Relaxed structures from a DFT study of interstitial C near the interface of SiO2 on the polar faces of 4H-SiC

They can include metastable forms and reference structures, such as a clean host or a free molecule. Learned potentials proposed many of the starting structures, and made any amorphous part.

A periodic cell (C183H16O126Si240, charge +1, net moment 1 μB), relaxed in HSE06:
565
Lattice="10.6704 11.089 0 -11.524 11.089 0 -0.8096 0.6209 25.9901" pbc="T T T"
C 4.059 4.633 0.518
C 3.629 15.723 0.513
C 3.167 7.625 0.64
C 2.739 18.713 0.64
C 0.969 5.3 0.734
C -4.944 6.863 0.715
C 6.154 6.863 0.718
C -2.826 9.032 0.717
C 8.272 9.031 0.715
C 7.535 12.135 0.744
C -6.589 12.722 0.665
C 4.506 12.723 0.659
C 0.541 16.389 0.739
C 1.887 2.381 0.776
C -1.084 3.052 0.803
C -1.914 6.068 0.815
C 0.18 8.291 0.817
C -5.793 9.817 0.797
C 5.304 9.817 0.794
C -8.78 10.56 0.776
C 2.315 10.562 0.774
C -0.675 11.204 0.785
C 10.424 11.202 0.781
C -3.562 12.136 0.75
C 1.457 13.471 0.777
C -1.512 14.142 0.81
C -4.492 14.979 0.798
C 6.604 14.979 0.789
C -2.341 17.157 0.823
C -0.245 19.378 0.821
Si 2.751 5.852 1.181
Si -7.896 13.986 1.246
Si 3.198 13.987 1.243
Si 2.323 16.941 1.182
Si -6.223 8.086 1.342
Si 4.874 8.086 1.343
Si -4.065 10.328 1.286
Si 7.032 10.327 1.282
Si -5.789 16.218 1.307
Si 5.306 16.218 1.3
Si 0.606 3.579 1.396
Si -2.362 4.32 1.398
Si -0.228 6.585 1.445
Si -3.246 7.321 1.357
Si 1.893 8.82 1.353
Si -1.119 9.501 1.39
Si -7.063 11.043 1.376
Si 4.032 11.044 1.371
Si -10.065 11.751 1.393
Si 1.03 11.752 1.395
Si -4.928 13.265 1.368
Si 6.168 13.265 1.359
Si 0.178 14.669 1.403
Si -2.788 15.409 1.408
Si -3.672 18.411 1.361
Si 1.467 19.907 1.356
Si -1.544 20.589 1.388
Si -1.893 12.455 1.516
Si 9.205 12.454 1.509
Si -0.654 17.673 1.452
C 2.751 5.843 3.134
C 2.321 16.932 3.136
C -3.223 7.32 3.24
C -6.221 8.073 3.226
C 4.877 8.072 3.228
C 1.904 8.806 3.24
C -4.064 10.315 3.205
C 7.033 10.312 3.2
C 4.033 11.037 3.249
C 6.166 13.241 3.244
C -7.903 13.987 3.174
C 3.191 13.989 3.171
C -5.796 16.201 3.209
C 5.298 16.201 3.201
C -3.649 18.408 3.246
C 1.477 19.894 3.244
C 0.619 3.609 3.273
C -2.363 4.358 3.27
C -0.223 6.572 3.297
C -1.1 9.523 3.271
C -7.062 11.037 3.254
C -10.056 11.757 3.271
C 1.039 11.759 3.273
C 9.174 12.477 3.342
C -4.93 13.242 3.254
C 0.19 14.699 3.28
C -2.79 15.447 3.282
C -0.65 17.66 3.305
C -1.526 20.61 3.27
C -1.923 12.479 3.35
Si 2.34 4.126 3.825
Si 4.448 6.341 3.83
Si -4.507 8.573 3.839
Si 6.591 8.572 3.841
Si 4.881 14.477 3.845
Si 1.912 15.215 3.831
Si 4.019 17.431 3.827
Si 0.21 1.896 3.925
Si -0.654 4.844 3.894
Si -3.662 5.595 3.856
Si 1.496 7.073 3.853
Si -1.518 7.805 3.891
Si -7.492 9.308 3.871
Si 3.605 9.308 3.867
Si 0.617 10.027 3.884
Si -2.373 10.753 3.91
Si 8.724 10.751 3.902
Si -5.354 11.52 3.872
Si 5.742 11.519 3.863
Si -8.34 12.268 3.862
Si 2.757 12.269 3.86
Si -0.218 12.986 3.933
Si -3.227 13.724 3.905
Si 7.87 13.723 3.892
Si -6.215 14.477 3.852
Si -1.08 15.933 3.906
Si -4.088 16.684 3.865
Si 1.068 18.161 3.86
Si -1.944 18.893 3.896
Si 0.191 21.115 3.885
C 2.343 4.126 5.736
C -3.657 5.597 5.747
C 4.455 6.342 5.737
C 1.493 7.074 5.747
C -4.509 8.568 5.738
C 6.592 8.564 5.744
C 4.884 14.471 5.745
C 1.911 15.215 5.745
C 4.024 17.434 5.731
C 0.2 1.898 5.798
C -0.656 4.85 5.772
C -1.514 7.809 5.772
C -7.491 9.306 5.765
C 3.606 9.305 5.76
C 0.62 10.03 5.777
C -2.374 10.76 5.793
C 8.723 10.756 5.782
C -5.354 11.511 5.767
C 5.742 11.507 5.754
C -8.341 12.262 5.763
C 2.757 12.263 5.761
C -0.228 12.988 5.808
C -3.228 13.724 5.788
C 7.868 13.722 5.772
C -6.212 14.471 5.755
C -1.084 15.939 5.787
C -4.082 16.685 5.761
C 1.063 18.162 5.758
C -1.94 18.897 5.78
C 0.195 21.12 5.778
Si 0.639 3.63 6.377
Si -2.371 4.362 6.369
Si 2.761 5.845 6.377
Si -0.217 6.579 6.366
Si -3.234 7.329 6.359
Si -6.213 8.068 6.369
Si 4.883 8.069 6.365
Si 1.907 8.799 6.384
Si -1.087 9.532 6.397
Si -4.083 10.279 6.398
Si 7.014 10.28 6.391
Si -7.061 11.028 6.391
Si 4.036 11.028 6.385
Si -10.043 11.759 6.401
Si 1.056 11.757 6.401
Si -1.944 12.49 6.4
Si 9.151 12.486 6.382
Si -4.939 13.232 6.39
Si 6.157 13.228 6.373
Si -7.913 13.981 6.384
Si 3.186 13.983 6.385
Si 0.208 14.717 6.395
Si -2.797 15.451 6.386
Si -5.793 16.197 6.369
Si 5.301 16.201 6.357
Si 2.335 16.934 6.384
Si -0.647 17.668 6.381
Si -3.656 18.416 6.37
Si 1.481 19.888 6.389
Si -1.512 20.623 6.396
C -2.366 4.359 8.247
C -0.213 6.584 8.242
C -3.236 7.335 8.235
C 5.299 16.204 8.24
C 0.645 3.63 8.256
C 2.757 5.844 8.275
C -6.211 8.067 8.264
C 4.884 8.069 8.26
C -9.19 8.8 8.28
C 1.907 8.798 8.275
C -1.086 9.537 8.28
C -4.083 10.282 8.288
C 7.013 10.285 8.282
C -7.062 11.024 8.288
C 4.035 11.024 8.282
C -10.044 11.762 8.292
C 1.055 11.759 8.288
C -1.945 12.493 8.282
C 9.15 12.483 8.254
C -4.94 13.226 8.282
C 6.154 13.218 8.256
C -7.912 13.973 8.284
C 3.187 13.977 8.282
C 0.208 14.717 8.282
C -2.793 15.449 8.271
C -5.792 16.196 8.263
C 2.333 16.933 8.28
C -0.646 17.67 8.266
C -3.655 18.42 8.255
C -1.51 20.629 8.28
Si -1.057 3.108 8.843
Si -1.935 6.117 8.818
Si 6.565 14.95 8.829
Si 1.049 5.348 8.903
Si -4.933 6.833 8.883
Si -7.907 7.568 8.912
Si 3.186 7.568 8.905
Si 0.198 8.301 8.893
Si -2.8 9.046 8.898
Si -5.789 9.785 8.918
Si 5.308 9.79 8.911
Si -8.765 10.526 8.912
Si 2.334 10.523 8.908
Si -11.76 11.272 8.902
Si -0.659 11.265 8.901
Si -3.65 12.004 8.918
Si 7.448 12.014 8.908
Si -6.643 12.742 8.939
Si 4.457 12.743 8.933
Si -9.616 13.492 8.92
Si 1.487 13.488 8.919
Si -1.498 14.211 8.89
Si -4.512 14.951 8.868
Si -7.5 15.696 8.901
Si 3.609 15.699 8.912
Si 0.631 16.438 8.912
Si -2.362 17.188 8.854
Si -5.365 17.928 8.872
Si -0.227 19.395 8.897
Si -3.224 20.147 8.886
C -1.044 3.094 10.703
C -1.935 6.121 10.665
C -4.514 14.946 10.75
C 6.557 14.939 10.678
C -2.366 17.19 10.731
C 1.047 5.342 10.811
C -4.931 6.832 10.779
C -7.902 7.571 10.816
C 3.19 7.568 10.811
C 0.196 8.292 10.782
C -2.801 9.044 10.791
C -5.789 9.785 10.822
C 5.31 9.79 10.816
C -8.769 10.528 10.799
C 2.332 10.522 10.795
C -11.763 11.28 10.794
C -0.659 11.268 10.786
C -3.645 12.006 10.824
C 7.453 12.019 10.818
C -9.616 13.5 10.827
C 1.488 13.493 10.817
C -1.493 14.206 10.788
C -7.507 15.694 10.807
C 3.615 15.698 10.818
C 0.632 16.434 10.817
C -5.365 17.93 10.768
C -0.231 19.391 10.786
C -3.224 20.159 10.781
C -6.645 12.742 10.87
C 4.457 12.741 10.861
Si -2.365 4.355 11.084
Si -2.79 15.449 11.275
Si -5.792 16.189 11.322
Si -3.646 18.429 11.319
Si -1.51 1.43 11.448
Si 0.601 3.622 11.45
Si -5.323 5.095 11.381
Si 2.749 5.849 11.441
Si -0.262 6.561 11.389
Si -3.215 7.297 11.38
Si 4.889 8.074 11.447
Si -9.194 8.804 11.412
Si 1.894 8.801 11.408
Si -1.081 9.536 11.383
Si -4.079 10.272 11.434
Si 7.015 10.298 11.428
Si -10.051 11.767 11.402
Si 1.051 11.761 11.397
Si -1.93 12.487 11.442
Si 6.18 13.26 11.443
Si 2.348 16.936 11.446
Si -0.663 17.661 11.392
Si -1.502 20.643 11.385
Si -6.195 8.06 11.459
Si -7.076 10.995 11.477
Si 4.021 11.004 11.472
Si -4.922 13.234 11.451
Si -7.929 13.987 11.497
Si 3.18 13.99 11.491
Si 0.204 14.709 11.45
C -2.356 4.335 12.807
C -2.805 15.461 13.128
C -5.778 16.191 13.217
C -3.642 18.428 13.238
C -5.275 5.082 13.259
C 2.764 5.864 13.347
C -0.289 6.526 13.288
C -3.196 7.264 13.274
C -9.211 8.806 13.285
C 1.875 8.796 13.281
C -1.075 9.54 13.25
C -4.079 10.269 13.321
C 7.014 10.301 13.316
C -10.047 11.77 13.257
C 1.054 11.763 13.251
C 2.369 16.951 13.348
C -0.683 17.642 13.283
C -1.507 20.65 13.255
C -1.513 1.452 13.425
C 0.562 3.623 13.399
C -6.177 8.055 13.4
C 4.904 8.069 13.387
C -7.082 10.975 13.401
C 4.02 10.985 13.395
C -1.923 12.489 13.378
C -4.911 13.239 13.38
C 6.198 13.273 13.374
C 0.181 14.706 13.367
C -7.937 14.016 13.465
C 3.169 14.007 13.453
Si -4.062 16.693 13.468
Si -0.904 4.789 13.837
Si -3.456 5.433 13.783
Si -1.504 7.804 13.839
Si -1.911 18.913 13.827
Si -2.74 2.882 13.868
Si -6.532 6.299 13.915
Si 4.503 6.33 13.908
Si 1.405 7.078 13.888
Si 6.628 8.577 13.945
Si 0.617 10.043 13.872
Si -10.474 10.051 13.877
Si -2.361 10.739 13.911
Si 8.728 10.78 13.924
Si -3.179 13.785 13.911
Si -1.157 15.924 13.91
Si 1.023 18.177 13.886
Si 0.224 1.873 13.988
Si 2.234 4.199 14.038
Si -4.432 8.516 13.954
Si -7.538 9.213 14.034
Si 3.541 9.229 14.027
Si -5.366 11.489 13.968
Si 5.737 11.537 13.962
Si -8.365 12.233 13.961
Si 2.735 12.237 13.955
Si -0.193 12.955 13.977
Si -6.171 14.495 13.95
Si 4.93 14.508 13.954
Si 1.85 15.281 14.025
C -2.376 4.405 15.125
H 1.256 7.149 15.336
H 0.841 18.236 15.33
O -2.018 19.003 15.45
O -6.3 6.161 15.542
O 4.797 6.168 15.519
O -1.56 7.936 15.467
O -10.433 10.213 15.519
O 0.673 10.204 15.514
O -2.358 10.5 15.542
O 8.732 10.495 15.549
C -2.612 14.496 15.546
O 0.425 1.656 15.645
O 1.963 4.494 15.645
O -4.106 8.554 15.581
O 6.978 8.557 15.563
O -7.771 8.933 15.649
O 3.324 8.935 15.639
O -5.459 11.532 15.58
O 5.636 11.539 15.576
O -8.578 12.114 15.586
O 2.526 12.109 15.582
O 0.007 12.731 15.629
O 5.089 14.721 15.583
O -5.927 14.767 15.556
O 1.57 15.572 15.636
C -1.727 15.468 15.664
Si -2.611 8.993 16.12
Si -3.052 20.078 16.114
H -2.393 4.446 16.21
Si -10.002 11.63 16.217
Si 1.102 11.622 16.209
Si -6.334 16.02 16.503
Si 4.76 16.004 16.513
H -1.3 15.795 16.608
H -0.707 1.774 17.091
Si 2.394 5.131 17.081
O 2.457 6.744 17.072
Si -8.032 8.238 17.111
Si 3.072 8.248 17.106
Si 5.786 11.842 17.145
H -1.177 12.857 17.082
Si 1.972 16.22 17.078
O 1.999 17.834 17.069
Si -5.341 11.813 17.156
O 7.014 12.869 17.324
O -7.65 15.629 17.342
O -4.128 12.838 17.385
O 3.449 15.659 17.389
O -4.831 5.277 17.65
O -5.274 16.398 17.648
O -2.357 8.938 17.686
O -6.687 12.526 17.724
O 4.449 12.546 17.742
O -2.782 19.999 17.674
O -6.585 8.159 17.807
O 4.529 8.197 17.785
O 6.066 10.405 17.85
O -9.882 11.488 17.813
O 1.218 11.483 17.807
O -1.092 1.54 17.943
O -5.073 10.375 17.853
O -1.536 12.621 17.944
O -9.03 9.094 18.053
O 2.068 9.09 18.052
O 1.518 4.594 18.325
O 1.068 15.675 18.302
Si -2.943 13.229 18.405
Si 8.172 13.247 18.387
O -2.385 3.779 18.508
Si -5.542 9.045 18.649
Si 5.57 9.077 18.637
O -2.843 14.848 18.558
O -2.155 6.477 18.712
O -2.601 17.548 18.722
Si -2.717 7.983 18.936
Si -9.625 10.316 18.935
Si 1.468 10.313 18.931
Si -3.147 19.061 18.936
O -4.328 8.059 19.042
O -4.756 19.164 19.041
Si -6.989 13.293 19.124
Si 4.107 13.308 19.137
Si -5.228 5.036 19.245
Si -5.675 16.123 19.24
O -8.544 13.691 19.273
O 2.546 13.7 19.261
O -6.054 14.564 19.365
O 5.039 14.574 19.401
Si -2.41 5.07 19.488
Si -2.865 16.15 19.516
O 0.06 10.015 19.65
Si 1.442 14.807 19.638
Si 1.881 3.711 19.652
H -6.277 5.936 19.714
H -6.744 17.003 19.704
O -0.362 21.106 19.655
O -3.347 12.519 19.801
O 7.739 12.548 19.779
O -6.247 9.539 20
O 4.856 9.569 19.982
O -3.887 5.221 20.129
O -8.587 10.659 20.149
O 2.503 10.653 20.15
O -4.347 16.323 20.142
O 0.521 3.014 20.178
O 0.08 14.117 20.171
O -2.059 8.598 20.26
O -6.56 12.244 20.263
O 4.51 12.261 20.286
O -2.477 19.678 20.251
O -1.322 4.848 20.652
Si -7.04 10.763 20.667
Si 4.047 10.771 20.669
O -1.774 15.941 20.679
Si -1.007 9.682 20.818
Si -1.438 20.773 20.814
O 2.438 4.649 20.878
O 1.998 15.755 20.857
Si -0.518 3.595 21.291
O -1.84 10.967 21.334
O 9.237 10.969 21.304
Si -2.843 12.24 21.299
Si 8.242 12.249 21.279
Si -0.95 14.689 21.297
O -1.554 2.451 21.732
O -1.975 13.539 21.745
O 1.061 6.686 21.766
O 0.624 17.785 21.764
O -0.231 8.999 22.064
O -0.673 20.097 22.07
Si 1.658 5.235 22.18
O -6.58 10.692 22.218
O 4.514 10.683 22.218
O -4.168 12.021 22.225
O 6.918 12.024 22.204
Si 1.229 16.335 22.169
O 0.416 4.207 22.485
O -0.007 15.302 22.483
Si 0.203 7.625 22.765
Si -0.232 18.721 22.767
Si -5.473 11.528 23.073
Si 5.621 11.527 23.066
O -1.117 6.785 23.224
O -1.549 17.878 23.23
O 2.536 5.485 23.516
O 2.114 16.582 23.501
O -6.298 12.657 23.85
O 4.795 12.655 23.845
O 1.152 7.915 24.05
O 0.722 19.009 24.049
O -2.265 4.461 24.129
O -2.693 15.552 24.135
O 3.693 14.789 24.243
O -1.34 2.032 24.34
O -6.023 5.996 24.328
O -7.164 8.187 24.289
O -4.421 8.246 24.308
O 3.936 8.19 24.291
O -4.94 10.646 24.305
O 6.165 10.65 24.296
O -1.767 13.125 24.346
O -7.396 14.789 24.251
O -6.45 17.086 24.331
O -4.847 19.336 24.309
O -8.717 10.118 24.355
O 2.376 10.118 24.354
O -2.392 10.383 24.364
O -11.097 11.251 24.357
O -0.005 11.251 24.357
O -8.894 12.674 24.391
O 2.198 12.673 24.386
O -2.813 21.468 24.362
Si -1.503 5.875 24.493
Si -1.932 16.966 24.499
Si -7.843 16.261 24.621
Si 3.252 16.263 24.613
Si -5.782 7.516 24.838
Si 5.316 7.517 24.841
Si -8.659 8.564 24.78
Si 2.439 8.564 24.78
Si -7.44 13.292 24.77
Si 3.652 13.292 24.763
Si -3.787 9.676 24.853
Si 7.313 9.676 24.85
Si -9.597 11.325 24.924
Si 1.496 11.325 24.922
Si -1.468 11.632 24.912
Si 9.632 11.63 24.909
Si -2.3 3.122 25.07
Si -2.728 14.213 25.077
O -0.097 5.664 25.315
O -0.525 16.755 25.319
O -2.538 6.766 25.374
O -4.076 13.233 25.367
O 7.021 13.232 25.36
O -2.967 17.853 25.382
H 0.997 3.01 25.672
H -0.651 8.869 25.713
H 4.465 10.447 25.692
H -6.631 10.451 25.695
H 0.562 14.101 25.673
H -5.27 15.587 25.694
H 5.824 15.588 25.685
H -1.074 19.951 25.717
